Relaxed structures from a DFT study of Mg in place of Al paired with Hf in place of Al at the 180° domain wall on (21-30) in wurtzite AlN

They can include metastable forms and reference structures, such as a clean host or a free molecule. Learned potentials proposed many of the starting structures, and made any amorphous part.

The defect with the wall at one place (Al106HfMgN108), relaxed in r2SCAN+rVV10:
216
Lattice="9.9454 0 0 0 8.2116 0 -0.0002 2.931 27.5021" pbc="T T T"
N 2.642 0.243 0.374
N 7.615 0.244 0.374
Al 4.555 0.254 0.376
Al 9.529 0.254 0.377
N 0.156 1.983 0.712
Al 2.07 1.971 0.713
N 5.127 1.983 0.711
Al 7.041 1.972 0.71
N 2.639 5.53 1.395
Al 4.558 5.532 1.398
N 7.612 5.531 1.393
Al 9.531 5.532 1.399
N 0.169 7.28 1.705
Al 2.054 7.274 1.694
N 5.142 7.28 1.704
Al 7.027 7.274 1.692
N 2.653 2.593 2.382
Al 4.541 2.591 2.372
N 7.626 2.595 2.377
Al 9.515 2.591 2.373
N 0.167 4.342 2.72
Al 2.057 4.348 2.712
N 5.139 4.342 2.72
Al 7.03 4.348 2.709
N 2.648 7.87 3.392
Al 4.543 7.871 3.392
N 7.621 7.871 3.389
Al 9.517 7.872 3.393
N 0.163 1.417 3.727
Al 2.059 1.415 3.729
N 5.135 1.417 3.727
Al 7.031 1.416 3.72
N 2.648 4.933 4.41
Al 4.544 4.933 4.407
N 7.622 4.935 4.404
Al 9.518 4.934 4.407
N 0.162 6.692 4.741
Al 2.06 6.693 4.738
N 5.135 6.692 4.739
Al 7.033 6.693 4.732
N 2.649 2.004 5.421
Al 4.544 2.004 5.412
N 7.623 2.009 5.405
Al 9.52 2.005 5.411
Al 7.032 3.764 5.749
N 0.162 3.761 5.76
Al 2.059 3.762 5.758
N 5.135 3.761 5.758
N 2.648 7.279 6.433
Al 4.544 7.279 6.426
N 7.622 7.282 6.426
Al 9.52 7.28 6.429
Al 7.03 0.83 6.739
N 0.166 0.827 6.758
Al 2.06 0.826 6.767
N 5.133 0.826 6.761
Al 4.546 4.349 7.447
Al 9.519 4.35 7.449
N 7.621 4.354 7.442
N 2.648 4.349 7.455
N 0.157 6.11 7.787
Al 2.053 6.108 7.781
N 5.138 6.11 7.78
Al 7.034 6.111 7.772
Al 4.539 1.419 8.445
N 7.628 1.421 8.413
Al 9.525 1.418 8.439
N 2.648 1.412 8.462
N 0.16 3.171 8.799
Al 2.053 3.168 8.798
N 5.136 3.169 8.797
Al 7.034 3.167 8.775
N 2.65 6.697 9.472
Al 4.533 6.698 9.465
N 7.623 6.707 9.481
Al 9.527 6.691 9.491
Al 7.018 8.472 9.741
Al 2.069 8.45 9.824
N 0.177 8.456 9.789
N 5.137 8.453 9.796
N 2.648 3.744 10.496
Al 4.524 3.754 10.488
N 7.636 3.771 10.457
Al 9.527 3.767 10.5
N 0.176 5.504 10.804
Al 2.089 5.502 10.801
N 5.093 5.506 10.783
Al 7.007 5.479 10.752
Al 9.545 9.091 11.44
N 7.605 9.164 11.363
N 2.676 9.04 11.503
Al 4.582 9.081 11.474
N 0.163 2.591 11.837
Al 2.079 2.566 11.849
N 5.124 2.607 11.835
Al 7.029 2.648 11.813
N 7.086 5.92 12.564
Al 5.168 6.037 12.582
Al 0.281 6.109 12.585
N 2.216 6.106 12.585
N 9.578 7.815 12.796
Al 2.802 7.836 12.947
Hf 7.548 7.848 12.92
N 4.817 7.854 12.911
N 7.134 3.132 13.625
Al 0.254 3.186 13.645
N 2.176 3.17 13.62
Al 5.218 3.169 13.643
N 9.625 4.952 13.926
Al 2.739 4.915 13.95
N 4.624 4.916 13.953
Al 7.745 4.858 13.961
Mg 0.281 8.45 14.631
N 2.325 8.436 14.608
Al 5.171 8.461 14.697
N 7.087 8.489 14.792
Al 2.753 1.994 14.966
N 4.647 2.018 14.983
Al 7.734 2.035 15.029
N 9.58 2.111 14.991
N 2.154 5.503 15.64
N 7.128 5.497 15.632
Al 0.252 5.509 15.67
Al 5.233 5.503 15.656
N 4.65 7.248 16.017
Al 2.748 7.262 15.991
Al 7.732 7.246 16.07
N 9.581 7.196 16.077
Al 0.256 2.583 16.671
N 2.159 2.575 16.663
Al 5.23 2.588 16.687
N 7.117 2.6 16.706
Al 2.737 4.336 17.003
N 4.637 4.343 17.009
Al 7.727 4.346 17.023
N 9.618 4.334 17.028
Al 0.252 7.842 17.694
N 2.156 7.854 17.683
Al 5.229 7.854 17.706
N 7.117 7.857 17.732
Al 2.738 9.614 18.017
N 4.638 9.615 18.024
Al 7.719 9.618 18.037
N 9.615 9.612 18.027
Al 0.258 4.931 18.708
N 2.156 4.926 18.698
Al 5.229 4.93 18.702
N 7.127 4.936 18.708
Al 2.74 6.685 19.039
N 4.636 6.683 19.051
Al 7.725 6.687 19.066
N 9.618 6.683 19.072
Al 0.258 10.204 19.713
N 2.156 10.205 19.713
Al 5.231 10.205 19.716
N 7.127 10.209 19.726
Al 2.745 3.752 20.047
N 4.642 3.752 20.052
Al 7.719 3.755 20.054
N 9.615 3.751 20.057
Al 0.263 7.275 20.743
N 2.159 7.275 20.735
Al 5.231 7.274 20.735
N 7.126 7.276 20.749
Al 2.746 9.034 21.065
N 4.643 9.033 21.07
Al 7.719 9.034 21.073
N 9.616 9.034 21.074
Al 0.26 4.341 21.743
N 2.158 4.342 21.741
Al 5.233 4.341 21.741
N 7.13 4.344 21.746
Al 2.748 6.099 22.08
N 4.643 6.097 22.085
Al 7.721 6.099 22.088
N 9.617 6.097 22.091
Al 0.261 9.622 22.76
N 2.159 9.623 22.759
Al 5.233 9.621 22.758
N 7.131 9.624 22.765
Al 2.75 3.17 23.087
N 4.645 3.169 23.093
Al 7.722 3.17 23.09
N 9.618 3.169 23.096
Al 0.264 6.688 23.772
N 2.16 6.687 23.772
Al 5.235 6.688 23.769
N 7.132 6.687 23.777
Al 2.751 8.444 24.102
N 4.647 8.445 24.11
Al 7.724 8.444 24.105
N 9.62 8.445 24.112
Al 0.266 3.756 24.786
N 2.156 3.761 24.781
Al 5.238 3.755 24.784
N 7.128 3.762 24.782
Al 2.754 5.513 25.122
N 4.643 5.51 25.12
Al 7.727 5.513 25.124
N 9.616 5.51 25.123
Al 0.27 9.041 25.802
N 2.155 9.035 25.796
Al 5.242 9.041 25.801
N 7.127 9.036 25.798
Al 2.739 10.783 26.097
N 4.658 10.785 26.107
Al 7.712 10.783 26.097
N 9.631 10.785 26.108
Al 0.256 6.132 26.785
N 2.17 6.12 26.79
Al 5.227 6.132 26.784
N 7.141 6.121 26.79
Al 2.741 7.85 27.12
Al 7.715 7.85 27.119
N 4.655 7.861 27.127
N 9.628 7.86 27.128

The defect with the wall at one place (Al106HfMgN108), relaxed in r2SCAN+rVV10:
216
Lattice="9.9454 0 0 0 8.2116 0 -0.0002 2.931 27.5021" pbc="T T T"
N 2.643 0.242 0.374
N 7.615 0.243 0.374
Al 4.556 0.253 0.376
Al 9.529 0.254 0.376
N 0.157 1.983 0.711
Al 2.07 1.971 0.712
N 5.128 1.983 0.712
Al 7.041 1.971 0.71
N 2.639 5.53 1.393
Al 4.558 5.531 1.398
N 7.612 5.531 1.392
Al 9.531 5.532 1.398
N 0.17 7.279 1.704
Al 2.055 7.274 1.694
N 5.142 7.279 1.705
Al 7.027 7.274 1.693
N 2.654 2.593 2.382
Al 4.542 2.59 2.374
N 7.626 2.594 2.378
Al 9.515 2.591 2.371
N 0.168 4.342 2.718
Al 2.058 4.348 2.711
N 5.14 4.342 2.72
Al 7.03 4.348 2.708
N 2.649 7.869 3.392
Al 4.544 7.871 3.394
N 7.621 7.87 3.389
Al 9.517 7.871 3.391
N 0.164 1.416 3.724
Al 2.06 1.414 3.728
N 5.135 1.416 3.73
Al 7.032 1.415 3.721
N 2.65 4.933 4.407
Al 4.545 4.933 4.407
N 7.623 4.935 4.402
Al 9.518 4.933 4.404
N 0.164 6.691 4.737
Al 2.061 6.693 4.738
N 5.136 6.692 4.743
Al 7.034 6.692 4.734
N 2.651 2.004 5.419
Al 4.545 2.003 5.417
N 7.623 2.007 5.407
Al 9.52 2.003 5.407
Al 7.033 3.764 5.748
N 0.164 3.76 5.753
Al 2.06 3.761 5.755
N 5.136 3.761 5.759
N 2.65 7.279 6.433
Al 4.546 7.28 6.432
N 7.623 7.281 6.427
Al 9.521 7.28 6.424
Al 7.03 0.828 6.742
N 0.167 0.826 6.751
Al 2.063 0.827 6.764
N 5.134 0.827 6.769
N 2.65 4.348 7.449
Al 4.546 4.349 7.448
Al 9.521 4.348 7.441
N 7.623 4.354 7.439
N 0.161 6.106 7.779
Al 2.059 6.106 7.782
N 5.139 6.109 7.789
Al 7.036 6.11 7.776
N 7.623 1.421 8.418
Al 9.523 1.416 8.431
N 2.654 1.416 8.458
Al 4.545 1.419 8.46
N 0.164 3.168 8.787
Al 2.06 3.172 8.796
N 5.136 3.177 8.801
Al 7.031 3.171 8.772
N 2.653 6.689 9.474
Al 4.544 6.696 9.476
N 7.621 6.705 9.481
Al 9.527 6.694 9.47
Al 2.069 8.447 9.803
N 0.178 8.455 9.769
N 5.13 8.457 9.824
Al 7.022 8.472 9.752
Al 9.522 3.749 10.48
N 2.657 3.757 10.489
Al 4.538 3.758 10.497
N 7.626 3.768 10.452
N 0.181 5.493 10.795
Al 2.066 5.511 10.827
N 5.129 5.521 10.839
Al 7.016 5.49 10.793
Al 9.57 9.082 11.444
N 7.669 9.153 11.379
N 2.635 9.026 11.515
Al 4.526 9.05 11.527
N 0.166 2.601 11.829
Al 2.081 2.582 11.833
N 5.116 2.584 11.833
Al 7.032 2.637 11.805
N 7.645 5.943 12.485
Al 9.592 6.049 12.487
N 2.611 6.12 12.512
Al 4.531 6.129 12.52
N 0.025 7.834 12.756
Al 1.997 7.853 12.861
N 5.165 7.868 12.868
Hf 7.259 7.867 12.898
N 7.124 3.133 13.617
Al 0.269 3.177 13.643
N 2.184 3.166 13.609
Al 5.211 3.186 13.628
Al 7.758 4.832 13.996
Al 2.723 4.905 13.969
N 4.644 4.927 13.951
N 9.662 4.92 13.966
N 2.278 8.431 14.592
Mg 0.188 8.457 14.706
Al 5.16 8.466 14.696
N 7.133 8.491 14.815
Al 2.745 1.974 14.947
N 4.644 2.017 14.97
Al 7.732 2.046 15.031
N 9.571 2.129 14.999
N 2.156 5.506 15.643
Al 5.231 5.507 15.64
N 7.123 5.497 15.634
Al 0.262 5.502 15.679
Al 2.738 7.271 15.966
N 4.644 7.255 16.004
Al 7.73 7.236 16.086
N 9.57 7.171 16.112
Al 0.259 2.588 16.676
N 2.162 2.574 16.653
Al 5.223 2.591 16.681
N 7.11 2.604 16.707
Al 2.741 4.335 17.002
N 4.638 4.348 17.004
Al 7.727 4.346 17.031
N 9.617 4.332 17.039
Al 0.256 7.838 17.71
N 2.158 7.853 17.676
Al 5.223 7.855 17.702
N 7.109 7.856 17.74
Al 2.736 9.614 18.012
N 4.635 9.618 18.02
Al 7.715 9.617 18.036
N 9.613 9.61 18.026
Al 0.258 4.931 18.714
N 2.156 4.925 18.697
Al 5.227 4.931 18.699
N 7.125 4.937 18.711
Al 2.74 6.685 19.035
N 4.634 6.683 19.048
Al 7.723 6.687 19.072
N 9.617 6.681 19.082
Al 0.256 10.203 19.714
N 2.154 10.205 19.709
Al 5.229 10.206 19.712
N 7.126 10.209 19.726
Al 2.744 3.752 20.046
N 4.641 3.753 20.049
N 9.614 3.749 20.061
Al 7.718 3.754 20.056
Al 0.263 7.275 20.749
N 2.159 7.275 20.732
Al 5.229 7.274 20.734
N 7.124 7.277 20.753
Al 2.745 9.034 21.062
N 4.642 9.034 21.067
Al 7.718 9.035 21.073
N 9.615 9.034 21.075
Al 0.26 4.34 21.745
N 2.157 4.342 21.74
Al 5.232 4.341 21.739
N 7.129 4.344 21.747
Al 2.747 6.099 22.078
N 4.642 6.097 22.084
Al 7.72 6.099 22.09
N 9.617 6.096 22.094
Al 0.26 9.623 22.761
N 2.159 9.622 22.758
Al 5.232 9.621 22.757
N 7.13 9.624 22.765
Al 2.749 3.17 23.087
N 4.644 3.169 23.093
Al 7.722 3.17 23.091
N 9.617 3.169 23.098
Al 0.264 6.688 23.774
N 2.16 6.687 23.771
Al 5.235 6.688 23.768
N 7.131 6.687 23.778
Al 2.751 8.444 24.101
N 4.646 8.445 24.109
Al 7.723 8.444 24.105
N 9.62 8.445 24.112
Al 0.266 3.755 24.786
N 2.156 3.761 24.78
Al 5.238 3.755 24.784
N 7.128 3.761 24.783
Al 2.754 5.512 25.121
N 4.643 5.509 25.12
Al 7.727 5.512 25.125
N 9.616 5.509 25.124
Al 0.27 9.041 25.802
N 2.155 9.035 25.795
Al 5.242 9.04 25.801
N 7.127 9.036 25.797
Al 2.739 10.783 26.096
N 4.658 10.785 26.107
Al 7.712 10.783 26.098
N 9.631 10.784 26.108
Al 0.256 6.132 26.785
N 2.17 6.12 26.789
Al 5.227 6.132 26.784
N 7.141 6.12 26.791
Al 2.742 7.85 27.119
Al 7.714 7.85 27.119
N 4.655 7.86 27.127
N 9.628 7.86 27.127

The defect with the wall at one place (Al106HfMgN108), relaxed in r2SCAN+rVV10:
216
Lattice="9.9454 0 0 0 8.2116 0 -0.0002 2.931 27.5021" pbc="T T T"
N 2.647 0.242 0.375
N 7.62 0.243 0.376
Al 4.56 0.253 0.378
Al 9.533 0.253 0.378
N 0.161 1.982 0.712
Al 2.075 1.971 0.713
N 5.132 1.983 0.713
Al 7.046 1.971 0.711
N 2.644 5.529 1.395
Al 4.562 5.531 1.4
N 7.616 5.53 1.394
Al 9.535 5.532 1.399
N 0.174 7.279 1.705
Al 2.059 7.273 1.696
N 5.146 7.279 1.707
Al 7.031 7.273 1.694
N 2.658 2.593 2.383
Al 4.546 2.59 2.375
N 7.63 2.594 2.378
Al 9.519 2.591 2.372
N 0.172 4.341 2.719
Al 2.062 4.347 2.712
N 5.144 4.342 2.722
Al 7.034 4.348 2.709
N 2.653 7.869 3.393
Al 4.548 7.87 3.396
N 7.625 7.87 3.391
Al 9.521 7.87 3.392
N 0.168 1.415 3.724
Al 2.064 1.414 3.728
N 5.139 1.416 3.731
Al 7.035 1.415 3.721
N 2.654 4.933 4.409
Al 4.548 4.933 4.409
N 7.627 4.934 4.404
Al 9.522 4.933 4.405
N 0.168 6.69 4.739
Al 2.065 6.692 4.74
N 5.139 6.691 4.745
Al 7.037 6.691 4.736
N 2.654 2.003 5.419
Al 4.549 2.003 5.417
N 7.627 2.007 5.407
Al 9.524 2.003 5.407
Al 7.037 3.763 5.75
N 0.168 3.759 5.755
Al 2.064 3.76 5.757
N 5.14 3.76 5.761
N 2.654 7.278 6.435
Al 4.55 7.279 6.434
N 7.626 7.28 6.429
Al 9.525 7.279 6.425
N 0.171 0.825 6.75
Al 7.033 0.828 6.741
Al 2.066 0.827 6.764
N 5.138 0.826 6.769
Al 4.549 4.349 7.449
Al 9.524 4.348 7.442
N 7.627 4.354 7.44
N 2.653 4.348 7.451
N 0.165 6.106 7.781
Al 2.063 6.105 7.785
N 5.143 6.108 7.793
Al 7.04 6.109 7.779
N 7.626 1.421 8.416
Al 9.525 1.415 8.428
N 2.658 1.415 8.457
Al 4.548 1.418 8.458
N 0.167 3.166 8.788
Al 2.064 3.171 8.8
N 5.139 3.175 8.803
Al 7.035 3.171 8.776
N 2.657 6.69 9.478
Al 4.549 6.693 9.483
N 7.624 6.705 9.486
Al 9.532 6.694 9.473
Al 7.025 8.473 9.75
N 0.184 8.457 9.765
Al 2.074 8.451 9.803
N 5.132 8.458 9.822
N 2.654 3.75 10.495
Al 4.541 3.757 10.495
N 7.625 3.764 10.455
Al 9.525 3.752 10.476
N 0.182 5.496 10.799
Al 2.073 5.51 10.827
N 5.129 5.521 10.847
Al 7.021 5.489 10.795
Al 9.573 9.08 11.436
N 7.67 9.158 11.371
N 2.634 9.03 11.516
Al 4.533 9.04 11.525
Al 7.019 2.641 11.828
N 0.175 2.605 11.853
Al 2.064 2.591 11.87
N 5.131 2.584 11.854
N 7.665 5.926 12.511
Al 9.571 6.03 12.507
N 2.635 6.109 12.532
Al 4.528 6.108 12.555
N 0.012 7.828 12.748
Al 1.999 7.854 12.852
N 5.178 7.863 12.864
Hf 7.28 7.874 12.894
N 7.586 3.132 13.531
N 2.646 3.185 13.536
Al 4.552 3.195 13.546
Al 9.526 3.196 13.555
Al 7.026 4.849 13.909
N 0.166 4.929 13.885
Al 2.072 4.915 13.89
N 5.118 4.934 13.883
N 2.268 8.427 14.586
Mg 0.193 8.457 14.698
Al 5.176 8.471 14.689
N 7.14 8.487 14.812
Al 2.726 1.957 14.975
N 4.662 2.004 14.987
N 9.6 2.113 15.028
Al 7.738 2.027 15.065
Al 0.25 5.504 15.702
N 2.179 5.51 15.663
Al 5.211 5.52 15.684
N 7.129 5.502 15.668
Al 2.742 7.268 15.96
N 4.643 7.266 16.001
Al 7.735 7.23 16.085
N 9.572 7.175 16.109
Al 0.272 2.589 16.681
N 2.167 2.577 16.661
Al 5.229 2.591 16.676
N 7.112 2.608 16.714
Al 2.747 4.337 17.001
N 4.636 4.342 17.012
Al 7.735 4.348 17.028
N 9.621 4.33 17.043
Al 0.261 7.841 17.709
N 2.163 7.856 17.673
Al 5.227 7.862 17.703
N 7.115 7.859 17.739
Al 2.744 9.614 18.018
N 4.641 9.621 18.024
Al 7.722 9.618 18.042
N 9.619 9.611 18.032
Al 0.264 4.931 18.718
N 2.161 4.925 18.699
Al 5.234 4.93 18.706
N 7.131 4.936 18.714
Al 2.744 6.686 19.033
N 4.639 6.684 19.046
Al 7.727 6.688 19.071
N 9.622 6.683 19.081
Al 0.262 10.204 19.718
N 2.16 10.206 19.713
Al 5.235 10.207 19.716
N 7.132 10.21 19.73
Al 2.749 3.753 20.049
N 4.646 3.753 20.053
Al 7.723 3.756 20.059
N 9.619 3.75 20.063
Al 0.268 7.276 20.75
N 2.164 7.276 20.732
Al 5.234 7.274 20.734
N 7.129 7.277 20.753
Al 2.751 9.034 21.065
N 4.647 9.034 21.069
Al 7.723 9.035 21.076
N 9.62 9.034 21.078
Al 0.265 4.341 21.747
N 2.162 4.342 21.742
Al 5.237 4.341 21.743
N 7.134 4.344 21.75
Al 2.752 6.1 22.079
N 4.647 6.098 22.084
Al 7.725 6.1 22.091
N 9.622 6.097 22.095
Al 0.265 9.623 22.763
N 2.164 9.623 22.76
Al 5.237 9.621 22.759
N 7.135 9.624 22.767
Al 2.754 3.17 23.089
N 4.649 3.169 23.095
Al 7.727 3.17 23.093
N 9.622 3.169 23.1
Al 0.268 6.688 23.775
N 2.165 6.687 23.773
Al 5.24 6.688 23.769
N 7.136 6.687 23.78
Al 2.756 8.444 24.102
N 4.651 8.445 24.111
Al 7.728 8.444 24.107
N 9.624 8.445 24.114
Al 0.271 3.756 24.788
N 2.161 3.761 24.782
Al 5.243 3.755 24.786
N 7.133 3.762 24.785
Al 2.759 5.513 25.122
N 4.647 5.51 25.121
Al 7.731 5.512 25.126
N 9.62 5.509 25.125
Al 0.274 9.041 25.804
N 2.159 9.035 25.797
Al 5.246 9.041 25.803
N 7.131 9.036 25.799
Al 2.744 10.783 26.098
N 4.663 10.784 26.109
Al 7.716 10.783 26.099
N 9.636 10.784 26.11
Al 0.261 6.132 26.786
N 2.175 6.12 26.791
Al 5.232 6.132 26.785
N 7.145 6.12 26.792
Al 2.746 7.85 27.12
Al 7.719 7.849 27.121
N 4.66 7.86 27.129
N 9.633 7.86 27.129

The defect with the wall at one place (Al106HfMgN108), relaxed in r2SCAN+rVV10:
216
Lattice="9.9454 0 0 0 8.2116 0 -0.0002 2.931 27.5021" pbc="T T T"
N 2.648 0.242 0.376
N 7.62 0.243 0.375
Al 4.561 0.253 0.378
Al 9.533 0.254 0.378
N 0.161 1.983 0.713
Al 2.075 1.971 0.714
N 5.132 1.983 0.713
Al 7.046 1.971 0.712
N 2.643 5.53 1.396
Al 4.562 5.532 1.401
N 7.616 5.53 1.394
Al 9.535 5.532 1.4
N 0.174 7.279 1.706
Al 2.059 7.274 1.696
N 5.146 7.279 1.707
Al 7.031 7.274 1.694
N 2.657 2.593 2.383
Al 4.545 2.591 2.375
N 7.63 2.594 2.38
Al 9.519 2.591 2.373
N 0.171 4.342 2.72
Al 2.061 4.348 2.713
N 5.143 4.342 2.723
Al 7.034 4.348 2.711
N 2.652 7.87 3.394
Al 4.547 7.871 3.395
N 7.624 7.87 3.391
Al 9.52 7.871 3.393
N 0.167 1.416 3.725
Al 2.063 1.415 3.729
N 5.138 1.417 3.731
Al 7.034 1.416 3.723
N 2.652 4.934 4.41
Al 4.547 4.934 4.41
N 7.625 4.935 4.406
Al 9.52 4.934 4.406
N 0.166 6.692 4.739
Al 2.063 6.693 4.74
N 5.138 6.692 4.745
Al 7.036 6.693 4.736
N 2.652 2.005 5.42
Al 4.547 2.004 5.417
N 7.624 2.008 5.41
Al 9.521 2.005 5.409
N 0.165 3.761 5.756
Al 2.062 3.762 5.758
N 5.137 3.761 5.763
Al 7.035 3.764 5.752
N 2.651 7.28 6.435
Al 4.547 7.28 6.433
N 7.623 7.281 6.43
Al 9.522 7.281 6.426
Al 7.031 0.829 6.746
N 0.167 0.827 6.753
Al 2.062 0.829 6.765
N 5.135 0.828 6.769
Al 9.521 4.349 7.444
N 7.623 4.354 7.444
N 2.65 4.35 7.452
Al 4.546 4.35 7.45
N 0.162 6.108 7.78
Al 2.059 6.108 7.785
N 5.138 6.11 7.792
Al 7.035 6.11 7.779
N 7.622 1.422 8.424
Al 9.521 1.418 8.432
N 2.653 1.417 8.457
Al 4.544 1.419 8.456
N 0.164 3.168 8.79
Al 2.061 3.173 8.801
N 5.136 3.176 8.804
Al 7.031 3.171 8.78
N 2.651 6.695 9.479
Al 4.544 6.696 9.481
N 7.619 6.703 9.483
Al 9.526 6.696 9.472
N 0.169 8.459 9.77
Al 2.058 8.455 9.804
N 5.133 8.46 9.821
Al 7.029 8.472 9.76
N 2.653 3.758 10.495
Al 4.543 3.759 10.498
N 7.622 3.759 10.464
Al 9.523 3.751 10.481
N 0.171 5.498 10.796
Al 2.059 5.515 10.824
N 5.131 5.525 10.842
Al 7.024 5.49 10.794
N 7.662 9.133 11.403
N 2.624 9.044 11.506
Al 4.509 9.06 11.499
Al 9.571 9.066 11.46
Al 7.029 2.634 11.837
N 0.165 2.606 11.854
Al 2.057 2.599 11.862
N 5.135 2.59 11.86
N 7.664 5.946 12.508
N 2.627 6.101 12.53
Al 4.505 6.079 12.544
Al 9.571 6.054 12.506
N 0.113 7.824 12.74
Al 2.008 7.86 12.86
N 5.062 7.868 12.878
Hf 7.124 7.861 12.905
N 2.669 3.177 13.547
N 7.617 3.122 13.563
Al 4.542 3.18 13.575
Al 9.52 3.179 13.582
N 0.151 4.933 13.875
Al 2.061 4.915 13.878
N 5.128 4.931 13.875
Al 7.045 4.858 13.905
N 2.573 8.463 14.556
Al 4.502 8.495 14.59
Mg 9.689 8.462 14.63
N 7.554 8.469 14.727
Al 2.057 2.025 14.91
N 5.11 2.008 14.913
N 0.193 2.14 14.936
Al 7.043 2 14.962
Al 0.254 5.485 15.694
N 2.175 5.494 15.656
Al 5.218 5.541 15.67
N 7.135 5.505 15.663
Al 2.698 7.241 16.011
N 4.621 7.269 15.999
Al 7.772 7.216 16.084
N 9.63 7.151 16.13
Al 0.272 2.595 16.714
N 2.208 2.586 16.707
Al 5.203 2.601 16.709
N 7.121 2.603 16.719
Al 2.76 4.337 17.005
Al 7.732 4.335 17.015
N 9.613 4.321 17.039
N 4.644 4.358 17.005
Al 0.27 7.838 17.72
N 2.163 7.86 17.697
Al 5.235 7.861 17.677
N 7.121 7.855 17.717
Al 2.758 9.614 18.028
N 4.647 9.613 18.029
Al 7.727 9.615 18.022
N 9.62 9.605 18.03
Al 0.264 4.933 18.715
N 2.163 4.931 18.7
Al 5.242 4.935 18.703
N 7.137 4.933 18.706
Al 2.754 6.685 19.045
N 4.648 6.689 19.04
Al 7.728 6.686 19.064
N 9.621 6.681 19.087
Al 0.266 10.201 19.721
N 2.163 10.204 19.721
Al 5.244 10.204 19.718
N 7.139 10.205 19.721
Al 2.751 3.753 20.047
N 4.651 3.753 20.047
N 9.624 3.748 20.06
Al 7.727 3.752 20.052
N 2.168 7.276 20.739
Al 5.238 7.275 20.73
N 7.133 7.276 20.747
Al 0.27 7.273 20.753
Al 2.754 9.034 21.07
N 4.651 9.034 21.07
Al 7.727 9.034 21.072
N 9.624 9.032 21.078
Al 0.268 4.34 21.746
N 2.166 4.342 21.742
Al 5.24 4.34 21.739
N 7.137 4.342 21.744
Al 2.756 6.098 22.082
N 4.651 6.098 22.082
Al 7.727 6.098 22.087
N 9.624 6.095 22.097
Al 0.268 9.622 22.764
N 2.166 9.622 22.764
Al 5.241 9.621 22.76
N 7.138 9.623 22.764
Al 2.757 3.169 23.089
N 4.652 3.169 23.093
Al 7.729 3.169 23.091
N 9.625 3.168 23.099
Al 0.27 6.687 23.776
N 2.167 6.686 23.775
Al 5.242 6.688 23.768
N 7.138 6.686 23.777
Al 2.758 8.443 24.105
N 4.653 8.444 24.111
Al 7.73 8.443 24.105
N 9.626 8.444 24.115
Al 0.272 3.755 24.788
N 2.162 3.761 24.782
Al 5.245 3.755 24.785
N 7.135 3.761 24.783
Al 2.761 5.512 25.124
N 4.649 5.509 25.12
Al 7.733 5.512 25.125
N 9.622 5.509 25.125
Al 0.275 9.04 25.805
N 2.161 9.035 25.798
Al 5.248 9.04 25.803
N 7.133 9.035 25.798
Al 2.745 10.783 26.099
N 4.664 10.784 26.108
Al 7.717 10.783 26.099
N 9.637 10.784 26.11
Al 0.261 6.131 26.787
N 2.176 6.119 26.792
Al 5.232 6.132 26.785
N 7.146 6.12 26.791
Al 2.747 7.849 27.122
Al 7.719 7.849 27.121
N 4.66 7.86 27.129
N 9.633 7.86 27.13
